Relaxed surfaces of MgLu2S4 (Fd-3m)

Miller indices refer to the conventional cell with roughly a = 11.0 Å. A slab's termination, or an adsorbate's site, needn't be the most stable one. Unless it was free, the lattice is the bulk crystal's, which may come from another functional.

A (100) slab (8 Lu, 4 Mg and 16 S atoms), relaxed in r2SCAN with the first 8 atoms held:
28
Lattice="7.7425 0 0 0 7.7425 0 0 0 26.314" pbc="T T F"
Mg 5.807 3.871 11.788
S 0.088 0 13.095
S 3.783 0 13.095
Lu 1.936 1.936 13.157
S 0.088 3.871 13.219
S 3.783 3.871 13.219
Lu 1.936 5.807 13.157
Mg 5.807 0 14.526
S 4.041 4.831 7.077
S 0.007 6.313 7.831
Mg 2.118 5.307 8.233
Lu 5.985 4.557 8.49
S 5.921 2.109 9.972
Lu 0.108 7.679 10.238
S 1.946 1.841 10.458
S 2.177 6.031 10.537
Lu 3.959 0.264 10.568
S 5.744 6.001 10.605
S 5.744 2.13 15.709
Lu 3.959 4.135 15.746
S 2.177 2.159 15.777
S 1.946 5.712 15.856
Lu 0.108 3.808 16.076
S 5.921 5.98 16.342
Lu 5.985 0.686 17.824
Mg 2.118 1.436 18.081
S 0.007 2.442 18.483
S 4.041 0.96 19.237

A (100) slab with H2O added as an adsorbate (2 H, 8 Lu, 4 Mg, 1 O and 16 S atoms), relaxed in r2SCAN with the first 18 atoms held:
31
Lattice="7.7425 0 0 0 7.7425 0 0 0 26.314" pbc="T T F"
S 4.041 4.831 5.827
S 0.007 6.313 6.581
Mg 2.118 5.307 6.983
Lu 5.985 4.557 7.24
S 5.921 2.109 8.722
Lu 0.108 7.679 8.988
S 1.946 1.841 9.208
Lu 3.959 0.264 9.318
S 2.177 6.031 9.287
S 5.744 6.001 9.355
Mg 5.807 3.871 10.538
S 0.088 0 11.845
S 3.783 0 11.845
Lu 1.936 1.936 11.907
Lu 1.936 5.807 11.907
S 0.088 3.871 11.969
S 3.783 3.871 11.969
Mg 5.807 0 13.276
S 5.859 2.205 14.245
S 1.926 2.163 14.478
S 1.986 5.768 14.642
Lu 3.884 3.952 14.728
Lu 0.005 4.067 14.702
S 5.829 6.077 15.142
H 1.234 7.081 16.042
Lu 6.009 1.239 16.525
Mg 1.84 1.784 16.823
O 0.958 7.641 16.841
S 4.031 2.578 17.275
S 7.608 3.059 17.252
H 0.973 7.009 17.571

A (100) slab with H2O added as an adsorbate (2 H, 8 Lu, 4 Mg, 1 O and 16 S atoms), relaxed in r2SCAN with the first 18 atoms held:
31
Lattice="7.7425 0 0 0 7.7425 0 0 0 26.314" pbc="T T F"
S 4.041 4.831 5.827
S 0.007 6.313 6.581
Mg 2.118 5.307 6.983
Lu 5.985 4.557 7.24
S 5.921 2.109 8.722
Lu 0.108 7.679 8.988
S 1.946 1.841 9.208
Lu 3.959 0.264 9.318
S 2.177 6.031 9.287
S 5.744 6.001 9.355
Mg 5.807 3.871 10.538
S 0.088 0 11.845
S 3.783 0 11.845
Lu 1.936 1.936 11.907
Lu 1.936 5.807 11.907
S 0.088 3.871 11.969
S 3.783 3.871 11.969
Mg 5.807 0 13.276
S 5.818 2.122 14.446
S 2.137 2.161 14.535
Lu 3.988 4.075 14.513
S 1.99 5.739 14.616
Lu 0.084 3.889 14.798
S 5.917 5.953 15.038
H 1.092 6.91 16.063
Lu 6.203 0.865 16.639
Mg 2 1.523 16.89
O 0.784 7.465 16.853
S 0.007 2.869 17.264
H 0.966 6.895 17.615
S 4.102 1.114 17.848

A (100) slab with H2O added as an adsorbate (2 H, 8 Lu, 4 Mg, 1 O and 16 S atoms), relaxed in r2SCAN with the first 18 atoms held:
31
Lattice="7.7425 0 0 0 7.7425 0 0 0 26.314" pbc="T T F"
S 4.041 4.831 5.827
S 0.007 6.313 6.581
Mg 2.118 5.307 6.983
Lu 5.985 4.557 7.24
S 5.921 2.109 8.722
Lu 0.108 7.679 8.988
S 1.946 1.841 9.208
Lu 3.959 0.264 9.318
S 2.177 6.031 9.287
S 5.744 6.001 9.355
Mg 5.807 3.871 10.538
S 0.088 0 11.845
S 3.783 0 11.845
Lu 1.936 1.936 11.907
Lu 1.936 5.807 11.907
S 0.088 3.871 11.969
S 3.783 3.871 11.969
Mg 5.807 0 13.276
S 5.818 2.114 14.507
S 1.942 2.093 14.574
Lu 3.863 4.043 14.621
Lu 0.025 4.056 14.624
S 1.953 5.766 14.576
S 5.809 5.838 14.826
H 5.829 6.815 16.502
Mg 1.943 2.451 16.898
Lu 5.82 1.87 16.973
S 3.963 3.456 17.428
S 7.667 3.471 17.422
O 5.839 7.413 17.352
H 5.857 6.792 18.089

A (100) slab (8 Lu, 4 Mg and 16 S atoms), relaxed in r2SCAN with the first 18 atoms held:
28
Lattice="7.7425 0 0 0 7.7425 0 0 0 26.314" pbc="T T F"
S 4.041 4.831 5.827
S 0.007 6.313 6.581
Mg 2.118 5.307 6.983
Lu 5.985 4.557 7.24
S 5.921 2.109 8.722
Lu 0.108 7.679 8.988
S 1.946 1.841 9.208
Lu 3.959 0.264 9.318
S 2.177 6.031 9.287
S 5.744 6.001 9.355
Mg 5.807 3.871 10.538
S 0.088 0 11.845
S 3.783 0 11.845
Lu 1.936 1.936 11.907
Lu 1.936 5.807 11.907
S 0.088 3.871 11.969
S 3.783 3.871 11.969
Mg 5.807 0 13.276
S 5.812 2.22 14.227
S 1.943 2.146 14.482
S 1.951 5.752 14.625
Lu 0.021 4.029 14.707
Lu 3.867 4.021 14.703
S 5.806 6.131 15.194
Lu 5.818 1.144 16.463
Mg 1.944 1.912 16.811
S 4.061 2.722 17.295
S 7.572 2.734 17.29
